Relaxed structures: amorphous Zr66Hf28La6 oxynitride with 17% N

A learned potential made each cell by melting and quenching, and DFT then relaxed it at 0 K.

A cell of the glass, with its volume free (Hf10La3N11O54Zr23), relaxed in r2SCAN+rVV10:
101
Lattice="11.0061 0 0 0 11.0061 0 0 0 11.0061" pbc="T T T"
Hf 3.905 10.993 0.105
O 8.109 7.244 0.399
N 10.952 7.875 0.444
O 8.361 4.627 0.509
Zr 5.621 2.687 0.606
O 3.64 3.314 0.706
Zr 9.125 0.991 0.755
N 2.636 6.386 0.762
Zr 4.153 7.831 1.064
Zr 1.075 9.914 1.054
N 2.167 0.595 1.174
Hf 6.726 5.779 1.152
O 10.699 5.326 1.514
O 1.279 2.965 1.589
Zr 8.97 8.739 1.576
N 4.856 1.159 1.737
O 6.355 3.849 2.114
Hf 1.031 6.777 2.076
O 4.379 9.555 2.097
O 10.12 10.357 2.163
O 7.236 8.996 2.424
O 7.823 0.859 2.477
O 5.272 6.65 2.485
Zr 3.038 2.163 2.572
O 9.645 2.434 2.618
Zr 6.14 10.713 2.604
O 1.505 8.699 2.799
Hf 0.15 3.868 2.938
O 7.712 5.79 3.136
O 9.998 7.665 3.117
Zr 7.759 3.602 3.468
O 3.691 3.848 3.483
O 1.218 5.544 3.659
O 2.863 0.848 4.144
Hf 9.381 0.909 4.081
O 0.311 0.207 4.183
O 1.345 2.928 4.298
O 9.571 4.329 4.328
Zr 10.892 9.227 4.268
Zr 5.937 6.366 4.466
La 3.571 9.702 4.541
O 5.758 10.711 4.491
Zr 9.234 6.395 4.673
O 9.023 10.072 4.84
O 7.967 2.167 4.937
O 6.652 4.37 5.102
Zr 2.795 4.257 5.162
O 5.189 8.07 5.269
O 1.502 9.208 5.513
Zr 1.381 1.219 5.649
N 7.628 7.179 5.557
O 10.33 1.866 5.706
O 4.172 5.788 5.693
O 10.535 7.696 5.676
O 4.139 3.01 6.048
La 7.002 9.484 6.037
Zr 9.171 3.348 6.358
O 1.388 5.479 6.496
O 9.331 5.412 6.584
O 3.092 0.384 6.745
Zr 1.298 7.536 6.71
O 1.844 2.875 6.948
Hf 5.841 3.587 6.906
O 3.272 8.541 7.136
O 0.586 0.098 7.377
Zr 4.504 6.901 7.434
O 6.178 5.523 7.53
O 5.522 1.55 7.565
Hf 7.938 6.496 7.626
O 7.694 3.045 7.758
Zr 3.538 2.08 8.065
O 10.27 3.362 8.114
O 6.173 7.989 8.078
Hf 2.2 10.142 8.055
Zr 0.964 4.398 8.159
O 7.663 10.511 8.167
N 0.829 8.521 8.385
O 4.474 3.851 8.493
O 8.684 8.04 8.705
N 3.006 6.261 8.787
La 9.927 10.026 8.763
Hf 6.441 0.74 9.171
O 8.64 5.421 9.206
O 2.53 0.624 9.416
O 2.102 3.358 9.542
O 0.311 5.727 9.586
Zr 8.676 3.402 9.733
Zr 6.945 8.647 9.901
O 4.704 1.621 9.993
Zr 1.661 7.416 10.014
N 5.63 10.148 10.226
Zr 3.644 4.771 10.278
N 7.472 1.854 10.604
O 10.97 0.051 10.717
Zr 1.162 1.907 10.827
N 10.158 2.472 10.754
O 5.617 4.721 10.794
N 2.711 9.124 10.792
Hf 9.765 6.092 10.852
O 5.661 7.305 10.905
O 8.469 9.986 10.93

A cell of the glass, with its volume free (Hf10LaN11O53Zr24), relaxed in r2SCAN+rVV10:
99
Lattice="10.6921 0 0 0 10.6921 0 0 0 10.6921" pbc="T T T"
O 4.172 9.535 0.033
O 7.239 0.672 0.056
O 4.77 1.435 0.063
N 9.776 7.978 0.076
O 2.187 1.642 0.157
O 1.481 9.713 0.443
O 7.22 3.266 0.612
O 4.409 4.077 0.614
N 10.471 2.471 0.676
O 6.639 6.092 0.701
O 6.668 8.948 0.652
O 9.556 10.625 0.665
O 9.259 5.338 0.808
N 3.95 6.997 1.165
Hf 5.683 0.124 1.415
Zr 0.658 0.663 1.438
Zr 8.484 1.653 1.386
N 1.955 4.479 1.436
Zr 2.898 8.682 1.554
Zr 3.459 2.642 1.665
Hf 10.639 4.222 1.769
O 1.333 7.2 1.797
Hf 10.018 7.679 2.12
Zr 7.585 4.949 2.276
O 4.607 9.553 2.616
O 8.848 3.319 2.673
N 7.307 0.512 2.778
O 2.138 1.023 2.806
N 4.704 1.456 2.843
Zr 2.658 5.987 2.974
O 8.332 8.48 3.007
O 9.964 1.002 3.063
O 9.487 5.915 3.087
O 6.287 3.579 3.298
O 0.085 9.124 3.369
O 3.373 4.006 3.618
O 2.63 8.74 3.608
O 0.387 3.898 3.753
O 6.792 5.959 3.792
La 6.113 8.147 3.901
Zr 3.498 0.055 4.064
O 4.251 6.444 4.09
Hf 6.28 1.666 4.177
Zr 9.009 9.987 4.188
Hf 9.672 2.502 4.441
O 1.317 6.345 4.387
Zr 5.202 4.752 4.611
O 5.292 0.126 5.162
Zr 1.917 3.682 5.221
Zr 9.887 5.652 5.171
Zr 1.338 8.35 5.156
O 8.289 1.203 5.257
O 8.539 3.941 5.336
O 0.511 2.118 5.634
O 10.112 7.686 5.581
O 3.021 1.875 5.683
O 2.437 10.019 5.733
O 5.72 2.985 5.846
N 7.695 9.262 5.844
O 4.98 8.204 5.952
O 10.451 10.309 5.958
N 0.453 4.665 6.379
N 3.289 4.612 6.547
O 5.848 5.568 6.462
O 8.47 6.063 6.687
Zr 1.427 0.696 6.811
O 2.328 7.297 6.789
Zr 7.356 4.245 7.039
Zr 5.771 9.786 7.026
Hf 8.779 8.034 7.126
Hf 4.079 2.794 7.233
Zr 4.341 6.802 7.201
Zr 8.906 0.568 7.25
O 7.853 2.309 7.822
Zr 1.398 5.622 7.811
N 4.762 0.721 8.058
O 10.535 1.471 8.236
O 10.476 7.061 8.241
O 2.422 1.918 8.264
O 9.724 9.513 8.411
N 7.328 10.45 8.351
O 5.575 3.372 8.528
O 5.031 8.377 8.457
O 1.879 10.037 8.489
O 7.67 4.909 8.935
O 7.783 7.667 8.961
Hf 6.396 1.474 9.08
O 2.362 4.264 9.107
O 10.579 4.621 9.222
O 4.732 5.991 9.313
Zr 0.681 8.593 9.435
Hf 3.318 0.371 9.545
Zr 0.785 2.814 9.473
O 2.003 7.023 9.564
Zr 9.168 6.139 9.65
Zr 8.283 9.47 10.133
Zr 6.079 4.519 10.206
Hf 5.369 7.714 10.423
Zr 2.946 5.519 10.618

A cell of the glass, with its volume free (Hf10La3N11O54Zr23), relaxed in r2SCAN+rVV10:
101
Lattice="11.02 0 0 0 11.02 0 0 0 11.02" pbc="T T T"
N 10.574 5.549 0.183
O 8.9 7.933 0.211
O 8.245 10.785 0.237
O 8.738 2.954 0.423
O 6.133 8.176 0.554
N 0.469 2.839 0.825
Zr 6.758 3.733 0.875
O 3.389 1.331 0.992
O 4.715 3.903 1.136
Zr 2.007 7.143 1.117
O 2.09 5.064 1.429
Zr 7.615 6.892 1.396
O 3.043 9.017 1.406
Hf 9.961 4.207 1.626
La 10.074 9.327 1.761
O 0.883 10.902 1.798
Zr 7.355 0.406 1.898
O 3.995 6.723 1.911
Hf 4.948 8.606 2.14
Hf 1.674 1.714 2.207
N 7.893 4.883 2.191
O 5.552 10.614 2.175
N 6.592 2.229 2.353
N 0.832 7.878 2.59
Zr 3.605 4.831 2.737
O 8.97 7.58 2.858
O 6.449 7.549 3.046
Zr 4.607 1.365 3.107
O 3.202 2.851 3.11
O 2.917 0.299 3.378
O 10.559 5.161 3.399
O 9.497 2.798 3.519
Zr 2.003 9.487 3.456
N 8.455 10.811 3.493
Zr 7.575 3.519 3.881
O 4.049 8.947 3.908
O 0.757 1.913 4.004
O 1.935 4.939 4.136
O 0.189 10.044 4.227
Zr 10.125 0.63 4.445
Zr 0.24 6.889 4.384
O 5.561 3.497 4.583
Hf 7.87 7.31 4.556
Zr 0.144 3.709 4.723
O 5.445 0.683 4.805
O 4.174 5.831 4.827
O 7.555 5.321 4.997
O 1.939 7.975 5.046
O 7.542 1.992 5.329
O 9.656 7.282 5.433
Zr 7.29 10.834 5.454
Zr 4.006 7.936 5.6
O 6.065 7.294 5.846
O 7.732 8.936 5.899
Hf 2.634 5.027 6.034
Zr 5.792 5.243 6.124
O 0.5 5.477 6.105
O 9.81 3.364 6.244
N 9.321 0.333 6.294
Hf 5.443 2.21 6.261
O 1.673 3.241 6.288
O 4.271 9.497 6.683
O 4.221 3.969 6.771
O 3.883 1.281 7.06
Hf 8.403 2.074 7.21
O 6.807 3.577 7.197
O 3.092 6.717 7.189
O 0.986 0.572 7.4
N 6.58 0.61 7.415
Hf 7.494 7.811 7.644
Zr 10.406 4.716 7.777
Zr 2.078 2.109 7.916
Zr 10.441 10.498 8.013
N 6.168 6.145 8.075
O 0.349 8.68 8.148
Hf 4.582 10.697 8.209
N 8.916 6.203 8.4
Zr 1.969 7.644 8.632
O 8.749 9.196 8.612
O 8.954 3.427 8.727
O 6.199 9.014 8.7
O 0.709 5.939 8.824
O 8.916 0.902 8.853
N 0.47 3.232 8.973
Zr 7.326 4.735 8.964
O 3.376 9.035 9.215
O 3.177 0.847 9.322
Hf 7.405 10.633 9.397
O 3.054 3.421 9.6
O 0.01 0.229 9.945
La 4.993 7.108 9.906
Zr 10.147 7.122 9.904
O 5.586 0.378 10.007
O 6.189 3.154 9.966
Zr 10.204 2.125 10.185
O 2.736 6.396 10.203
Zr 1.404 4.51 10.439
Zr 4.375 2.216 10.475
O 0.854 8.226 10.68
O 6.887 5.643 10.796
La 2.076 10.444 10.761

A cell of the glass, with its volume free (Hf10LaN11O53Zr24), relaxed in r2SCAN+rVV10:
99
Lattice="10.8389 0 0 0 10.8389 0 0 0 10.8389" pbc="T T T"
O 2.236 3.914 0.206
N 4.499 5.556 0.262
Zr 7.768 2.072 0.526
O 1.402 9.162 0.532
O 1.419 1.447 0.8
O 9.521 3.099 0.97
Zr 5.665 7.068 1.036
Zr 3.26 9.566 1.032
O 4.392 2.489 1.12
Hf 8.613 5.268 1.169
N 9.121 0.219 1.361
O 10.754 5.268 1.399
Hf 3.635 4.373 1.601
Zr 10.421 8.849 1.587
O 9.056 7.255 1.825
Hf 10.747 1.75 2.062
O 6.835 5.79 2.307
O 7.118 2.741 2.359
O 6.565 8.436 2.396
O 3.988 8.103 2.498
O 3.815 10.738 2.634
O 0.814 7.85 2.832
O 6.352 0.253 2.948
O 0.798 0.01 3.016
Zr 5.142 1.907 2.957
N 2.571 5.37 3.095
Zr 8.323 0.032 3.308
O 4.977 4.057 3.3
O 8.949 5.152 3.338
Zr 0.452 5.267 3.272
N 0.497 3.23 3.351
O 9.433 9.187 3.412
Zr 7.949 7.346 3.518
O 3.26 2.22 3.733
Zr 5.294 9.45 3.668
Zr 7.144 4.178 3.945
O 9.5 1.436 3.979
Hf 2.349 0.372 4.152
Zr 2.9 7.218 4.192
Hf 3.242 4.059 4.684
Zr 0.203 8.566 4.74
O 7.168 9.177 4.7
O 6.327 2.447 4.761
O 6.829 5.95 5.032
N 0.998 6.677 5.049
N 2.231 9.275 4.972
O 4.527 0.128 5.178
Hf 10.535 2.756 5.232
O 9.171 7.47 5.182
O 4.622 8.237 5.227
O 3.871 5.84 5.466
N 8.929 3.887 5.817
O 1.707 1.258 5.923
N 1.467 3.943 5.906
O 4.14 2.994 6.284
O 10.169 9.746 6.32
O 7.381 0.338 6.442
Zr 8.654 5.892 6.434
Zr 5.767 1.515 6.479
Zr 5.465 6.884 6.649
Zr 8.125 9.316 6.594
Hf 3.704 9.657 6.629
Zr 1.07 5.812 6.935
O 10.068 1.721 6.956
N 7.366 7.361 7.243
Zr 0.555 0.264 7.444
Hf 2.508 2.881 7.405
O 4.7 0.287 7.833
N 10.177 6.671 7.762
O 4.9 8.547 7.801
O 2.077 9.749 7.759
Hf 8.742 2.941 7.923
O 2.481 6.891 7.871
O 6.577 2.67 7.986
O 7.762 4.934 8.18
O 4.988 5.729 8.239
O 1.744 4.445 8.492
O 1.833 1.531 8.703
N 7.583 9.383 8.751
O 10.211 3.706 8.874
O 3.996 3.364 9.082
O 10.528 10.492 9.08
Zr 6.037 4.249 9.158
Zr 8.388 7.216 9.157
La 0.904 8.297 9.193
Zr 3.204 5.549 9.413
Zr 5.583 9.999 9.369
O 8.638 1.605 9.502
Hf 8.769 10.455 10.029
Zr 0.335 4.693 10.294
O 9.444 5.808 10.276
O 1.572 6.373 10.303
O 3.826 0.085 10.498
Zr 2.902 1.911 10.454
O 9.592 8.548 10.48
O 6.726 0.329 10.64
O 7.056 6.671 10.559
O 7.197 3.934 10.768
O 4.766 8.609 10.754

A cell of the glass, with its volume free (Hf10La3N11O54Zr23), relaxed in r2SCAN+rVV10:
101
Lattice="10.9672 0 0 0 10.9672 0 0 0 10.9672" pbc="T T T"
Zr 3.425 3.571 0.143
Zr 8.752 4.979 0.105
Zr 3.63 8.867 0.262
O 10.139 6.404 0.652
O 1.846 7.501 0.664
La 5.782 0.635 0.926
Zr 9.544 1.343 1.044
Hf 6.281 7.124 0.951
O 1.651 4.801 1.06
O 8.602 3.313 1.396
O 10.564 10.635 1.382
O 7.248 5.499 1.589
Zr 0.028 8.532 1.553
O 4.115 2.171 1.694
O 4.362 7.347 1.651
La 1.982 0.647 1.816
O 4.069 4.745 1.834
N 4.105 10.069 1.8
O 7.938 0.466 2.026
O 0.079 2.244 2.107
N 6.667 8.673 2.117
Zr 2.555 6.248 2.187
O 1.462 9.451 2.701
O 9.445 8.401 2.841
O 0.642 6.936 2.958
Zr 7.948 4.264 3.122
Hf 4.847 8.822 3.297
Zr 7.978 9.813 3.297
Zr 4.086 3.419 3.361
O 10.035 4.769 3.413
Zr 0.7 3.559 3.45
O 6.139 3.523 3.554
O 2.403 2.249 3.732
O 2.377 4.898 3.846
O 3.15 7.501 3.817
Zr 9.879 6.74 4.119
O 7.896 6.064 4.159
O 6.23 9.946 4.391
Hf 1.858 8.949 4.581
O 8.97 0.179 4.771
O 3.564 10.052 4.775
O 5.352 7.254 4.898
O 8.204 3.224 4.963
O 5.159 1.649 5.135
O 0.113 2.542 5.064
O 8.473 8.426 5.19
O 4.474 4.359 5.263
O 0.142 7.953 5.321
Zr 3.525 6.144 5.397
O 0.751 10.469 5.362
Zr 6.207 3.257 5.762
Hf 7.079 7.029 5.805
Zr 9.383 1.895 5.886
La 2.129 1.275 5.997
Zr 9.943 9.682 6.011
Zr 5.22 10.799 6.056
O 9.844 5.867 6.158
O 2.461 7.832 6.329
O 7.084 5.158 6.697
O 1.992 5.314 6.708
Zr 0.518 6.848 7.117
O 4.818 9.08 7.226
O 9.674 0.378 7.256
O 3.878 0.574 7.364
O 7.683 2.532 7.387
N 4.468 6.126 7.416
O 6.689 0.016 7.541
O 5.022 3.145 7.468
O 10.254 3.117 7.599
Hf 8.94 4.621 7.623
N 10.357 8.662 7.775
O 2.233 2.583 7.943
N 7.282 7.672 7.857
Hf 3.403 4.342 7.997
Hf 3.591 7.76 8.087
O 1.42 0.064 8.227
O 10.148 6.082 8.726
Zr 8.389 0.65 8.816
Zr 6.16 6.076 8.838
Zr 6.175 9.359 8.794
N 1.687 7.506 8.932
Zr 6.179 2.984 9.127
Hf 8.929 8.021 9.196
Hf 0.779 9.376 9.16
Zr 3.103 0.736 9.285
Hf 0.591 2.738 9.322
N 7.664 4.546 9.307
O 2.008 4.52 9.511
N 8.001 9.819 9.649
N 4.777 4.551 9.721
N 5.038 7.696 9.873
O 10.048 1.359 9.986
O 4.68 10.335 9.997
O 4.622 1.997 10.101
O 7.304 1.649 10.244
O 10.511 4.112 10.352
Zr 0.769 5.964 10.431
O 7.682 6.874 10.439
O 10.451 8.69 10.508
N 2 1.981 10.647
O 2.134 10.124 10.589

A cell of the glass, with its volume free (Hf10LaN11O53Zr24), relaxed in r2SCAN+rVV10:
99
Lattice="10.9312 0 0 0 10.9312 0 0 0 10.9312" pbc="T T T"
Zr 4.525 4.775 0.042
Zr 9.915 1.468 0.14
Hf 9.598 6.73 0.144
O 0.456 5.64 0.269
Zr 6.964 8.451 0.287
Hf 3.773 9.924 0.257
O 0.159 8.094 0.518
Zr 1.327 3.828 0.587
O 2.582 0.488 0.801
O 10.863 10.648 0.767
Zr 2.004 7.141 0.898
O 10.326 3.29 1.265
O 8.32 1.255 1.361
O 4.941 2.754 1.384
O 8.76 8.528 1.487
O 3.633 8.213 1.575
O 5.724 5.372 1.665
N 3.07 5.479 1.83
O 4.916 10.665 1.82
O 8.91 6.057 2.065
Zr 3.529 1.463 2.238
O 1.937 2.829 2.219
O 6.326 8 2.195
Hf 10.53 9.245 2.238
Zr 4.653 6.851 2.712
Hf 9.745 4.289 2.825
O 1.226 8.094 2.772
O 7.785 3.53 2.943
Zr 5.826 3.724 3.019
Hf 8.057 7.491 3.286
O 9.748 10.799 3.284
O 6.379 1.214 3.378
Hf 8.454 1.509 3.412
N 0.469 5.32 3.415
Zr 2.318 4.463 3.545
O 3.962 3.004 3.727
Zr 5.5 10.448 3.885
O 3.647 0.512 4.096
N 10.023 2.717 4.078
O 4.98 5.328 4.14
N 9.817 8.212 4.083
O 4.613 8.39 4.308
Hf 0.585 7.086 4.475
O 7.279 9.251 4.538
O 7.269 6.453 4.837
O 2.54 6.102 4.909
O 6.094 3.108 5.245
O 1.809 3.243 5.249
Hf 9.455 10.079 5.221
N 8.412 0.852 5.443
O 1.648 8.635 5.522
Zr 4.068 2.13 5.551
Zr 10.83 2.234 5.793
O 0.248 0.151 5.944
O 5.445 0.569 5.941
Zr 3.459 7.778 5.862
Zr 5.745 5.039 6.077
Zr 7.035 8.015 6.3
O 0.196 6.133 6.449
O 3.972 4.073 6.556
Zr 7.491 2.153 6.713
Hf 1.967 4.868 6.698
O 5.226 6.947 6.729
N 8.901 8.919 6.875
N 9.381 2.91 7.09
Zr 1.701 10.077 7.087
O 3.183 1.093 7.182
N 3.615 9.186 7.434
O 6.789 4.056 7.507
O 2.795 6.492 7.543
O 7.827 6.564 7.54
N 1.209 3.357 7.808
Zr 9.828 7.296 7.774
O 6.376 9.289 7.778
Hf 4.958 10.746 7.805
O 0.567 8.672 8.025
O 6.9 0.932 8.254
Zr 8.25 10.059 8.614
Zr 10.242 3.583 8.765
O 1.488 0.061 8.915
Zr 3.961 7.419 8.944
Zr 2.261 1.983 9.049
Zr 7.252 5.185 9.164
O 9.806 0.172 9.32
O 9.504 5.516 9.254
O 5.363 5.967 9.301
N 9.314 8.35 9.575
O 4.439 0.389 9.692
O 8.732 2.703 9.879
Zr 0.258 9.558 9.911
N 0.602 2.455 10.151
O 6.213 3.83 10.248
O 3.088 6.195 10.289
O 5.14 8.576 10.283
O 2.362 8.708 10.275
O 3.105 3.374 10.362
O 7.295 10.227 10.425
O 7.557 6.605 10.679
La 6.527 1.59 10.759
